Relaxed structures from a DFT study of interstitial H in amorphous In-Ga-Zn oxide (In:Ga:Zn = 1:3:2)

They can include metastable forms and reference structures, such as a clean host or a free molecule. Learned potentials proposed many of the starting structures, and made any amorphous part.

A periodic cell (Ga36HIn12O96Zn24, charge -1), relaxed in r2SCAN:
169
Lattice="12.7676 0 0 0 12.7676 0 0 0 12.7676" pbc="T T T"
In 2.999 2.377 0.024
Ga 2.469 5.923 0.029
O 8.799 6.43 0.197
O 11.236 0.363 0.305
O 3.522 4.469 0.476
Ga 7.223 7.403 0.472
Ga 8.949 3.935 0.574
In 12.406 4.37 0.623
O 5.709 6.316 0.637
O 4.3 9.069 0.71
O 7.228 9.371 0.791
O 0.5 8.488 0.941
Zn 9.347 0.298 1
Ga 2.394 9.166 1.043
Ga 11.763 9.511 1.096
Ga 8.84 10.212 1.089
O 6.778 0.745 1.211
Ga 12.486 1.376 1.161
O 11.581 6.36 1.271
O 10.046 8.838 1.316
O 9.034 2.158 1.408
O 6.792 3.886 1.512
O 2.545 7.271 1.45
Zn 2.452 12.258 1.541
Ga 5.502 12.303 1.622
O 1.212 5.194 1.749
Ga 0.549 6.94 2.025
Zn 4.39 6.992 1.978
Zn 5.633 9.546 1.959
Ga 7.304 2.236 2.104
O 11.926 2.88 2.106
O 0.742 0.305 2.245
O 2.599 2.578 2.154
In 9.633 6.71 2.215
O 9.47 4.563 2.328
O 2.261 10.489 2.343
O 7.524 7.095 2.443
O 9.037 11.493 2.438
Ga 2.732 4.355 2.528
O 4.06 0.073 2.589
Zn 6.383 5.284 2.727
O 11.884 10.287 2.759
O 5.96 11.119 2.979
O 4.292 5.292 3.092
Ga 10.593 3.429 3.266
O 5.225 8.232 3.339
Zn 1.777 1.534 3.507
In 0.792 11.292 3.638
O 0.245 7.597 3.751
Zn 10.425 11.391 3.791
O 7.061 2.071 3.923
Zn 11.372 8.621 3.901
Zn 7.61 11.073 3.947
O 1.921 4.723 4.239
O 10.011 7.251 4.181
Ga 6.869 7.673 4.164
O 10.116 1.943 4.294
Ga 4.121 12.036 4.292
O 2.28 12.625 4.547
O 11.477 4.471 4.577
O 6.71 5.835 4.581
O 7.802 9.216 4.603
O 11.957 12.208 4.737
Zn 3.535 5.705 4.833
Ga 8.459 1.452 4.926
O 2.959 7.594 4.853
Ga 4.344 8.753 4.915
Zn 5.373 1.939 4.987
O 0.611 2.175 5
Ga 0.459 4.031 5.005
O 8.681 12.32 5.006
Ga 1.26 8.108 5.202
O 10.659 9.912 5.168
O 3.742 10.424 5.172
O 5.462 0.006 5.368
Zn 10.127 5.721 5.426
O 1 9.968 5.44
O 3.605 2.501 5.507
In 11.619 1.246 5.661
O 8.805 4.346 5.931
O 5.718 8.018 5.881
Ga 7.055 4.812 6.047
In 9.203 8.772 6.072
Zn 2.379 1.111 6.174
O 5.969 3.333 6.386
Ga 2.348 10.922 6.573
In 11.922 10.902 6.553
O 3.504 5.317 6.723
O 8.432 1.579 6.781
O 0.613 4.461 6.868
O 9.804 7.028 6.9
O 0.927 7.341 6.851
Ga 8.815 12.225 6.891
Ga 4.106 3.531 7.036
O 3.362 12.381 7.031
O 10.634 12.588 7.188
O 0.804 11.948 7.316
Ga 5.207 12.299 7.251
O 11.276 2.385 7.367
Ga 1.842 5.828 7.361
Zn 9.348 3.299 7.475
O 8.907 10.327 7.515
O 6.531 5.714 7.619
Ga 5.834 7.421 7.58
O 7.166 12.139 7.67
Zn 6.754 1.981 7.769
H 1.388 2.641 7.787
O 1.649 1.723 7.934
O 5.274 10.466 7.883
Ga 12.106 3.873 8.043
O 11.715 9.436 7.992
O 2.431 9.703 7.998
Zn 0.722 8.747 8.311
O 10.483 4.673 8.447
O 7.118 8.466 8.44
Ga 7.106 10.379 8.364
O 5.325 0.976 8.456
O 4.384 7.615 8.675
Zn 10.879 0.964 8.84
Ga 4.044 9.448 8.832
In 10.112 6.729 8.894
O 7.655 3.321 8.959
In 3.568 1.923 9.112
Zn 10.26 10.041 9.089
Ga 1.171 12.428 9.059
O 1.883 5.786 9.175
Ga 6.923 5.008 9.331
O 12.654 3.737 9.79
Zn 3.793 6.026 9.79
O 2.845 12.693 9.753
O 8.248 6.161 9.856
O 10.141 11.898 9.926
O 12.644 0.843 9.976
O 9.566 8.487 10.005
O 10.033 2.223 10.079
Ga 7.801 7.97 10.11
O 0.411 11.097 10.137
O 0.719 8.169 10.19
O 7.423 10.609 10.219
Zn 10.794 4.025 10.444
O 5.413 5.032 10.354
Ga 0.584 6.33 10.403
Ga 8.297 2.477 10.534
O 11.45 6.246 10.468
O 4.425 9.883 10.594
Ga 0.703 2.379 10.698
O 2.486 2.672 10.736
Ga 8.512 11.954 10.811
O 7.621 0.793 10.864
Ga 0.614 9.629 11.253
In 11.713 12.124 11.341
O 3.255 6.862 11.442
In 3.404 11.576 11.42
O 6.588 8.089 11.473
Zn 4.532 8.18 11.743
Zn 6.259 10.158 11.75
O 7.812 3.67 11.847
O 0.864 5.496 11.985
Zn 6.117 0.895 12.057
O 4.998 2.385 12.097
Zn 10.553 6.429 12.172
O 2.084 10.117 12.22
O 11.838 10.192 12.175
O 10.548 4.288 12.355
In 5.64 4.368 12.413
O 5.351 11.786 12.54
O 0.497 2.479 12.579
O 8.931 11.547 12.557
O 2.673 0.306 12.654

A periodic cell (Ga36HIn12O96Zn24, charge -1), relaxed in HSE06:
169
Lattice="12.7676 0 0 0 12.7676 0 0 0 12.7676" pbc="T T T"
In 3.017 2.374 0.016
Ga 2.464 5.924 0.023
O 8.818 6.48 0.187
O 11.25 0.365 0.292
O 3.514 4.47 0.464
Ga 7.229 7.405 0.462
Ga 8.99 3.883 0.567
In 12.416 4.372 0.619
O 5.722 6.311 0.634
O 4.298 9.047 0.733
O 7.245 9.361 0.782
O 0.498 8.49 0.948
Zn 9.371 0.28 1.011
Ga 2.391 9.167 1.054
Ga 11.774 9.521 1.109
Ga 8.849 10.206 1.087
O 6.751 0.756 1.221
Ga 12.492 1.382 1.151
O 11.584 6.354 1.27
O 10.064 8.851 1.332
O 9.022 2.136 1.411
O 2.533 7.268 1.44
O 6.757 3.873 1.523
Zn 2.452 12.273 1.558
Ga 5.508 12.291 1.633
O 1.21 5.195 1.74
Ga 0.547 6.94 2.023
Zn 4.385 7.001 1.965
Zn 5.657 9.525 1.956
Ga 7.292 2.238 2.105
O 2.606 2.578 2.14
O 11.913 2.883 2.086
O 0.736 0.317 2.246
In 9.628 6.699 2.2
O 9.473 4.55 2.304
O 2.235 10.495 2.339
O 7.526 7.09 2.441
O 9.059 11.482 2.436
Ga 2.732 4.354 2.509
O 4.068 0.037 2.609
Zn 6.372 5.29 2.72
O 11.899 10.291 2.772
O 6.006 11.102 2.949
O 4.276 5.301 3.08
Ga 10.598 3.433 3.262
O 5.235 8.226 3.344
Zn 1.763 1.552 3.506
In 0.792 11.299 3.646
O 0.253 7.601 3.749
Zn 10.441 11.377 3.796
O 7.066 2.063 3.922
Zn 11.369 8.61 3.9
Zn 7.63 11.051 3.944
O 1.906 4.706 4.218
O 10.016 7.235 4.153
Ga 6.875 7.665 4.162
O 10.112 1.955 4.298
Ga 4.094 12.044 4.322
O 2.264 12.635 4.544
O 11.47 4.473 4.569
O 6.71 5.836 4.581
O 7.815 9.194 4.624
O 11.961 12.214 4.749
Zn 3.496 5.71 4.819
Ga 8.458 1.445 4.923
O 2.957 7.605 4.851
Ga 4.349 8.751 4.91
Zn 5.373 1.939 4.987
O 0.586 2.185 4.992
Ga 0.447 4.036 5.003
O 8.681 12.32 5.006
Ga 1.261 8.118 5.2
O 10.673 9.905 5.177
O 3.737 10.417 5.167
O 5.447 0.007 5.373
Zn 10.118 5.732 5.426
O 1.004 9.975 5.441
O 3.598 2.491 5.502
In 11.608 1.253 5.652
O 5.713 8.022 5.884
O 8.791 4.373 5.955
Ga 7.04 4.819 6.05
In 9.216 8.787 6.086
Zn 2.381 1.102 6.182
O 5.954 3.342 6.383
Ga 2.346 10.907 6.585
In 11.925 10.918 6.554
O 3.472 5.301 6.711
O 8.423 1.581 6.773
O 0.934 7.35 6.847
O 0.591 4.475 6.861
O 9.833 7.055 6.903
Ga 8.813 12.227 6.885
Ga 4.086 3.526 7.025
O 3.364 12.365 7.018
O 10.628 12.591 7.184
O 0.811 11.933 7.334
Ga 5.206 12.298 7.254
O 11.272 2.383 7.355
Ga 1.826 5.829 7.363
Zn 9.344 3.297 7.473
O 8.904 10.331 7.513
O 6.513 5.719 7.62
Ga 5.835 7.433 7.579
O 7.166 12.135 7.659
Zn 6.742 1.994 7.764
H 1.396 2.631 7.796
O 1.645 1.714 7.934
O 5.277 10.474 7.899
Ga 12.101 3.864 8.037
O 11.728 9.474 7.994
O 2.44 9.698 8.008
Zn 0.72 8.752 8.316
O 5.319 0.975 8.449
O 10.487 4.672 8.441
O 7.113 8.476 8.443
Ga 7.109 10.387 8.369
O 4.395 7.624 8.681
Zn 10.89 0.965 8.841
Ga 4.051 9.453 8.841
In 10.093 6.71 8.891
O 7.634 3.322 8.97
In 3.568 1.922 9.106
Zn 10.255 10.034 9.085
Ga 1.178 12.419 9.071
O 1.868 5.8 9.174
Ga 6.905 5.008 9.327
O 12.655 3.712 9.775
Zn 3.79 6.034 9.793
O 8.231 6.162 9.837
O 2.851 12.687 9.758
O 10.148 11.895 9.943
O 12.648 0.834 9.982
O 9.559 8.471 9.983
O 10.016 2.232 10.056
Ga 7.795 7.967 10.105
O 0.703 8.18 10.2
O 7.433 10.623 10.217
O 0.427 11.106 10.166
Zn 10.804 4.016 10.437
O 5.413 5.029 10.367
Ga 0.577 6.344 10.404
Ga 8.289 2.478 10.533
O 11.447 6.245 10.452
O 4.421 9.894 10.601
Ga 0.708 2.37 10.697
O 2.49 2.644 10.737
Ga 8.519 11.961 10.82
O 7.626 0.796 10.876
Ga 0.624 9.633 11.269
In 11.718 12.118 11.34
O 3.255 6.863 11.444
In 3.403 11.581 11.428
O 6.588 8.097 11.468
Zn 6.263 10.166 11.739
Zn 4.523 8.19 11.751
O 7.832 3.658 11.865
O 0.857 5.509 11.983
Zn 6.119 0.896 12.073
O 5.005 2.397 12.099
Zn 10.571 6.43 12.173
O 2.102 10.109 12.224
O 11.859 10.206 12.193
O 10.566 4.283 12.351
In 5.642 4.368 12.423
O 0.493 2.484 12.573
O 8.931 11.543 12.561
O 5.348 11.781 12.551
O 2.701 0.307 12.667
